Relaxed structures: R-3m MoB2(10-11) on P42/mnm IrO2(100)

2 cells of MoB2(10-11) on 3 of IrO2(100), with [1-210] along [001]; the film is strained by +5.0% and −4.5% in the plane and +0.2% along its normal. The learned potential PET-MAD placed the film on the substrate, for up to three pairs of terminations. DFT then relaxed up to 6 Å on each side of the interface, with the rest of the substrate held and the rest of the film rigid, and the same atoms of each slab alone.

The interface (40 B, 18 Ir, 20 Mo and 36 O atoms), relaxed in r2SCAN+rVV10:
114
Lattice="3.1588 0 0 0 13.4104 0 0 0 40.32" pbc="T T F"
O 3.157 1.662 6.909
O 3.157 6.132 6.909
O 3.157 10.602 6.909
Ir 1.576 2.199 7.911
Ir 1.576 6.669 7.911
Ir 1.576 11.139 7.911
O 3.156 3.123 8.761
O 3.156 7.593 8.761
O 3.156 12.063 8.761
O 1.58 0.891 9.31
O 1.58 5.361 9.31
O 1.58 9.831 9.31
Ir 0 0.009 10.153
Ir 0 4.479 10.153
Ir 0 8.95 10.153
O 1.58 3.613 11.024
O 1.58 8.083 11.024
O 1.58 12.553 11.024
O 3.158 1.378 11.544
O 3.158 5.848 11.544
O 3.158 10.318 11.544
Ir 1.579 2.235 12.411
Ir 1.579 6.705 12.411
Ir 1.579 11.175 12.411
O 0 3.09 13.265
O 0 7.56 13.265
O 0 12.03 13.265
O 1.579 0.855 13.791
O 1.579 5.325 13.791
O 1.579 9.795 13.791
Ir 0 4.49 14.635
Ir 0 13.405 14.634
Ir 0 8.914 14.676
O 1.579 3.63 15.432
O 1.579 12.515 15.449
O 1.579 8.016 15.525
O 0.001 1.4 15.991
O 0 5.787 16.103
O 3.158 10.265 16.102
Ir 1.581 2.304 16.805
Ir 1.579 11.205 16.887
Ir 1.579 6.653 16.967
O 0.001 3.229 17.587
O 3.158 12.159 17.61
O 0 7.564 17.72
O 1.579 1.022 18.219
O 1.579 5.345 18.516
O 1.579 10.069 18.495
Ir 0 0.182 19.046
Ir 0 4.347 19.32
Ir 0 9.166 19.297
O 1.579 3.112 19.815
O 1.579 7.958 19.849
O 1.579 12.651 19.884
Mo 1.579 0.861 21.244
B 0 5.461 21.192
B 1.579 12.071 21.213
Mo 0 7.64 21.339
Mo 1.58 3.835 21.632
Mo 0 10.484 21.748
B 1.58 5.995 22.027
B 0 12.663 22.043
B 0 2.238 22.253
B 1.58 8.974 22.342
B 1.58 2.19 23.158
B 0 8.87 23.227
B 1.58 5.162 23.683
B 0 11.851 23.655
Mo 0 0.608 23.902
Mo 1.579 7.296 23.919
Mo 0 3.536 24.234
Mo 1.58 10.236 24.271
B 0 5.691 24.572
B 1.579 12.401 24.569
B 1.579 1.958 24.921
B 0 8.661 24.958
B 0 1.901 25.81
B 1.58 8.608 25.83
B 0.002 4.867 26.216
B 1.581 11.572 26.216
Mo 1.578 0.312 26.494
Mo 3.157 7.017 26.494
Mo 1.581 3.253 26.879
Mo 0.002 9.959 26.879
B 1.58 5.405 27.156
B 0.001 12.11 27.156
B 0 1.656 27.546
B 1.579 8.361 27.546
B 1.579 1.6 28.415
B 3.158 8.305 28.415
B 1.58 4.565 28.792
B 0 11.271 28.792
Mo 3.158 0.009 29.099
Mo 1.579 6.714 29.099
Mo 0.001 2.959 29.436
Mo 1.58 9.664 29.436
B 3.158 5.096 29.71
B 1.579 11.802 29.71
B 1.579 1.378 30.141
B 3.158 8.083 30.141
B 3.157 1.316 31.028
B 1.578 8.022 31.028
B 3.157 4.266 31.467
B 1.577 10.971 31.467
Mo 3.158 6.464 31.668
Mo 1.579 13.169 31.668
B 1.577 4.864 31.948
B 3.156 11.57 31.948
Mo 1.579 2.657 31.954
Mo 3.158 9.363 31.954
B 0 1.147 32.977
B 1.579 7.852 32.977
B 1.581 1.082 33.441
B 0.002 7.787 33.441

The strained slab of R-3m MoB2(10-11) alone (40 B and 20 Mo atoms), relaxed in r2SCAN+rVV10:
60
Lattice="3.1588 0 0 0 13.4104 0 0 0 25.6" pbc="T T F"
Mo 1.581 0.973 6.838
B 0.001 5.52 6.758
Mo 0.001 7.678 6.838
B 1.58 12.225 6.758
Mo 1.58 3.977 7.202
B 1.581 6.143 7.233
Mo 0.001 10.682 7.202
B 0.001 12.848 7.233
B 0.001 2.378 7.62
B 1.581 9.083 7.62
B 1.581 2.259 8.576
B 0.001 8.965 8.576
B 1.581 5.246 9.025
B 0.001 11.951 9.025
Mo 0.001 0.697 9.284
Mo 1.58 7.403 9.284
Mo 0.001 3.643 9.647
Mo 1.581 10.348 9.647
B 0.001 5.783 9.956
B 1.58 12.488 9.956
B 1.58 2.064 10.325
B 0.001 8.769 10.325
B 0.001 1.982 11.192
B 1.581 8.687 11.192
B 0.003 4.953 11.6
B 1.582 11.659 11.6
Mo 1.579 0.399 11.879
Mo 3.158 7.104 11.879
Mo 1.582 3.34 12.263
Mo 0.003 10.045 12.263
B 1.581 5.492 12.54
B 0.002 12.197 12.54
B 0.001 1.743 12.93
B 1.58 8.448 12.93
B 1.579 1.687 13.799
B 0 8.392 13.799
B 1.58 4.652 14.177
B 0.001 11.357 14.177
Mo 0 0.095 14.483
Mo 1.58 6.801 14.483
Mo 0.002 3.046 14.82
Mo 1.581 9.751 14.82
B 0.001 5.183 15.095
B 1.58 11.888 15.095
B 1.579 1.464 15.525
B 0 8.17 15.525
B 3.158 1.403 16.412
B 1.579 8.108 16.412
B 3.158 4.352 16.851
B 1.578 11.057 16.851
Mo 0 6.551 17.052
Mo 1.58 13.256 17.052
Mo 1.58 2.744 17.338
B 1.578 4.951 17.333
Mo 0 9.449 17.338
B 3.157 11.656 17.333
B 0.001 1.233 18.361
B 1.58 7.939 18.361
B 1.582 1.169 18.826
B 0.003 7.874 18.826

The interface (40 B, 18 Ir, 20 Mo and 36 O atoms), relaxed in r2SCAN+rVV10:
114
Lattice="3.1588 0 0 0 13.4104 0 0 0 40.32" pbc="T T F"
O 3.157 1.662 7.215
O 3.157 6.132 7.215
O 3.157 10.602 7.215
Ir 1.576 2.199 8.217
Ir 1.576 6.669 8.217
Ir 1.576 11.139 8.217
O 3.156 3.123 9.066
O 3.156 7.593 9.066
O 3.156 12.063 9.066
O 1.58 0.891 9.616
O 1.58 5.361 9.616
O 1.58 9.831 9.616
Ir 0 0.009 10.459
Ir 0 4.479 10.459
Ir 0 8.95 10.459
O 1.58 3.613 11.329
O 1.58 8.083 11.329
O 1.58 12.553 11.329
O 3.158 1.378 11.849
O 3.158 5.848 11.849
O 3.158 10.318 11.849
Ir 1.579 2.235 12.716
Ir 1.579 6.705 12.716
Ir 1.579 11.175 12.716
O 0 3.09 13.571
O 0 7.56 13.571
O 0 12.03 13.571
O 1.579 0.855 14.096
O 1.579 5.325 14.096
O 1.579 9.795 14.096
Ir 0 0 14.941
Ir 0 4.477 14.963
Ir 0 8.923 14.957
O 1.579 12.518 15.737
O 1.579 3.608 15.794
O 1.58 8.053 15.803
O 0 1.373 16.343
O 0.001 5.827 16.385
O 3.159 10.267 16.361
Ir 1.579 11.182 17.142
Ir 1.579 2.262 17.186
Ir 1.58 6.718 17.233
O 3.158 12.162 17.823
O 0 3.154 18.012
O 0.001 7.649 18.009
O 1.577 0.971 18.672
O 1.581 5.314 18.66
O 1.582 9.978 18.684
Ir 3.156 13.403 19.401
Ir 0.003 9.068 19.508
Ir 0.002 4.477 19.567
O 1.582 7.966 20.098
O 1.574 12.186 20.084
O 1.581 3.267 20.309
B 1.582 13.256 21.022
B 0.004 6.044 21.102
B 1.582 2.457 21.584
B 0.005 9.173 21.659
Mo 0.008 11.276 21.757
Mo 1.583 4.623 21.865
Mo 1.584 7.51 22.106
Mo 0.003 0.851 22.198
B 1.585 9.72 22.444
B 0.003 2.986 22.527
B 0.004 5.958 22.837
B 1.585 12.64 22.77
B 1.584 5.898 23.735
B 0.004 12.57 23.674
B 0.004 2.159 24.137
B 1.584 8.845 24.09
Mo 0.004 4.312 24.412
Mo 1.584 11.001 24.355
Mo 1.584 0.53 24.727
Mo 0.005 7.25 24.737
B 0.004 9.395 25.03
B 1.583 2.683 25.053
B 1.584 5.668 25.446
B 0.004 12.359 25.415
B 0.004 5.604 26.302
B 1.584 12.309 26.302
B 1.586 1.858 26.691
B 0.006 8.563 26.691
Mo 1.582 4.008 26.969
Mo 0.003 10.714 26.969
Mo 0.006 0.245 27.354
Mo 1.586 6.95 27.354
B 0.005 2.396 27.631
B 1.585 9.101 27.631
B 0.004 5.353 28.021
B 1.584 12.058 28.021
B 1.583 5.297 28.885
B 0.004 12.002 28.885
B 0.005 1.557 29.28
B 1.585 8.262 29.28
Mo 0.004 3.699 29.565
Mo 1.583 10.404 29.565
Mo 0.006 6.653 29.917
Mo 1.585 13.358 29.917
B 1.583 2.091 30.217
B 0.004 8.797 30.217
B 1.583 5.066 30.598
B 0.004 11.772 30.598
B 0.004 4.988 31.444
B 1.583 11.693 31.444
B 1.584 1.226 32.007
B 0.004 7.932 32.007
Mo 1.584 3.436 32.15
Mo 0.005 10.142 32.15
B 0.004 1.791 32.477
Mo 1.583 6.277 32.46
B 1.583 8.496 32.477
Mo 0.004 12.982 32.46
B 0.002 4.83 33.136
B 1.582 11.536 33.136

The strained slab of R-3m MoB2(10-11) alone (40 B and 20 Mo atoms), relaxed in r2SCAN+rVV10:
60
Lattice="3.1588 0 0 0 13.4104 0 0 0 25.6" pbc="T T F"
B 0.009 6.127 6.801
B 1.588 12.832 6.801
B 1.588 2.468 7.462
Mo 1.588 4.661 7.469
B 0.009 9.174 7.462
Mo 0.009 11.366 7.469
Mo 0.009 0.813 7.775
Mo 1.589 7.519 7.775
B 0.009 3.018 8.004
B 1.588 9.723 8.004
B 0.009 5.962 8.499
B 1.588 12.668 8.499
B 1.589 5.88 9.33
B 0.009 12.585 9.33
B 0.009 2.158 9.741
B 1.589 8.864 9.741
Mo 0.009 4.302 10.036
Mo 1.588 11.007 10.036
Mo 1.589 0.55 10.373
Mo 0.009 7.255 10.373
B 1.588 2.698 10.674
B 0.009 9.403 10.674
B 1.588 5.674 11.068
B 0.009 12.379 11.068
B 0.009 5.612 11.94
B 1.588 12.317 11.94
B 1.59 1.865 12.329
B 0.011 8.571 12.329
Mo 1.587 4.016 12.608
Mo 0.008 10.721 12.608
Mo 0.011 0.253 12.992
Mo 1.591 6.958 12.992
B 0.01 2.404 13.269
B 1.589 9.109 13.269
B 0.009 5.36 13.66
B 1.589 12.066 13.66
B 1.588 5.305 14.524
B 0.008 12.01 14.524
B 0.01 1.564 14.918
B 1.589 8.269 14.918
Mo 0.009 3.707 15.203
Mo 1.588 10.412 15.203
Mo 0.01 6.661 15.556
Mo 1.59 13.366 15.556
B 1.588 2.099 15.856
B 0.008 8.804 15.856
B 1.588 5.074 16.237
B 0.009 11.779 16.237
B 0.008 4.995 17.082
B 1.588 11.701 17.082
B 1.588 1.234 17.646
B 0.009 7.939 17.646
Mo 1.589 3.444 17.788
Mo 0.009 10.149 17.788
B 0.008 1.799 18.115
Mo 1.587 6.285 18.098
B 1.588 8.504 18.115
Mo 0.008 12.99 18.098
B 0.007 4.838 18.775
B 1.586 11.543 18.775

The interface (40 B, 18 Ir, 20 Mo and 36 O atoms), relaxed in r2SCAN+rVV10:
114
Lattice="3.1588 0 0 0 13.4104 0 0 0 40.32" pbc="T T F"
O 3.157 1.662 7.262
O 3.157 6.132 7.262
O 3.157 10.602 7.262
Ir 1.576 2.199 8.264
Ir 1.576 6.669 8.264
Ir 1.576 11.139 8.264
O 3.156 3.123 9.113
O 3.156 7.593 9.113
O 3.156 12.063 9.113
O 1.58 0.891 9.663
O 1.58 5.361 9.663
O 1.58 9.831 9.663
Ir 0 0.009 10.506
Ir 0 4.479 10.506
Ir 0 8.95 10.506
O 1.58 3.613 11.377
O 1.58 8.083 11.377
O 1.58 12.553 11.377
O 3.158 1.378 11.897
O 3.158 5.848 11.897
O 3.158 10.318 11.897
Ir 1.579 2.235 12.763
Ir 1.579 6.705 12.763
Ir 1.579 11.175 12.763
O 0 3.09 13.618
O 0 7.56 13.618
O 0 12.03 13.618
O 1.579 0.855 14.144
O 1.579 5.325 14.144
O 1.579 9.795 14.144
Ir 0.011 0.028 14.999
Ir 0.006 4.454 15.005
Ir 3.14 8.912 14.999
O 1.557 8.016 15.826
O 1.585 12.548 15.77
O 1.601 3.604 15.872
O 0.064 1.421 16.444
O 0.021 5.767 16.424
O 3.058 10.253 16.389
Ir 1.615 6.644 17.246
Ir 1.459 11.187 17.152
Ir 1.661 2.317 17.339
O 3.093 12.241 17.764
O 3.133 7.592 17.981
O 0.11 3.173 18.235
O 1.164 9.911 18.689
O 1.695 1.04 18.823
O 1.794 5.373 18.765
Ir 2.667 8.887 19.335
Ir 0.129 13.356 19.371
Ir 0.249 4.65 19.796
O 1.726 12.136 19.818
O 0.995 7.881 20.239
O 1.86 3.603 20.713
B 0.66 6.546 20.778
B 1.903 12.735 21.027
B 2.172 6.489 21.748
B 0.352 13.298 21.718
B 1.98 3.666 22.142
Mo 0.477 8.19 22.447
Mo 1.973 1.465 22.487
B 0.444 10.376 22.546
Mo 0.515 5.279 22.798
B 0.407 3.113 23.031
B 2.035 9.781 23.032
Mo 1.991 11.975 22.968
B 0.404 0.174 23.478
B 2.078 6.86 23.462
B 0.476 6.935 24.335
B 1.998 0.257 24.369
B 0.444 3.966 24.708
B 2.022 10.641 24.836
Mo 0.427 1.825 25.021
Mo 2.032 8.496 25.041
Mo 2.037 5.572 25.394
Mo 0.431 12.28 25.43
B 2.018 3.429 25.666
B 0.445 10.111 25.705
B 2.014 0.462 26.087
B 0.451 7.145 26.074
B 0.443 0.51 26.956
B 2.022 7.215 26.956
B 2.025 4.256 27.345
B 0.445 10.961 27.345
Mo 2.021 2.106 27.623
Mo 0.442 8.811 27.623
Mo 0.445 5.869 28.008
Mo 2.025 12.574 28.008
B 0.444 3.718 28.285
B 2.024 10.423 28.285
B 0.443 0.756 28.684
B 2.022 7.461 28.684
B 2.022 0.819 29.555
B 0.443 7.524 29.555
B 0.444 4.561 29.92
B 2.024 11.266 29.92
Mo 0.443 2.418 30.227
Mo 2.023 9.123 30.227
Mo 2.024 6.173 30.591
Mo 0.445 12.879 30.591
B 2.022 4.009 30.845
B 0.443 10.714 30.845
B 2.022 1.046 31.274
B 0.443 7.751 31.274
B 0.444 1.151 32.284
B 2.023 7.856 32.284
B 2.023 4.883 32.642
B 0.443 11.589 32.642
Mo 2.023 2.707 32.705
Mo 0.444 9.412 32.705
Mo 0.442 6.454 33.021
Mo 2.022 13.159 33.021
B 0.443 4.271 33.108
B 2.022 10.976 33.108

The strained slab of R-3m MoB2(10-11) alone (40 B and 20 Mo atoms), relaxed in r2SCAN+rVV10:
60
Lattice="3.1588 0 0 0 13.4104 0 0 0 25.6" pbc="T T F"
B 0.479 6.619 6.779
B 2.059 13.325 6.779
B 2.059 6.694 7.265
B 0.48 13.399 7.265
Mo 2.059 1.508 8.262
B 2.059 3.701 8.254
Mo 0.479 8.213 8.262
B 0.48 10.406 8.253
Mo 0.48 5.293 8.52
Mo 2.059 11.998 8.52
B 0.479 3.097 8.723
B 2.059 9.802 8.724
B 0.48 0.157 9.157
B 2.059 6.862 9.157
B 2.059 0.224 10.052
B 0.48 6.93 10.052
B 0.48 3.951 10.523
B 2.059 10.656 10.524
Mo 0.479 1.809 10.763
Mo 2.059 8.514 10.764
Mo 2.059 5.569 11.109
Mo 0.48 12.274 11.109
B 2.059 3.411 11.413
B 0.479 10.116 11.414
B 2.059 0.442 11.792
B 0.479 7.147 11.792
B 0.479 0.5 12.672
B 2.059 7.205 12.672
B 2.061 4.246 13.061
B 0.481 10.951 13.061
Mo 2.058 2.095 13.339
Mo 0.478 8.8 13.339
Mo 0.482 5.859 13.724
Mo 2.061 12.564 13.724
B 0.481 3.707 14.001
B 2.06 10.412 14.001
B 0.479 0.746 14.4
B 2.059 7.451 14.4
B 2.058 0.808 15.271
B 0.479 7.514 15.271
B 0.481 4.55 15.637
B 2.06 11.255 15.637
Mo 0.48 2.408 15.943
Mo 2.059 9.113 15.943
Mo 2.06 6.163 16.307
Mo 0.481 12.868 16.307
B 2.058 3.999 16.561
B 0.479 10.704 16.561
B 2.058 1.036 16.99
B 0.479 7.741 16.99
B 0.48 1.141 18
B 2.06 7.846 18
Mo 2.06 2.697 18.421
B 2.059 4.873 18.359
Mo 0.48 9.402 18.421
B 0.48 11.578 18.359
Mo 0.479 6.443 18.737
Mo 2.058 13.149 18.737
B 0.479 4.261 18.825
B 2.058 10.966 18.825
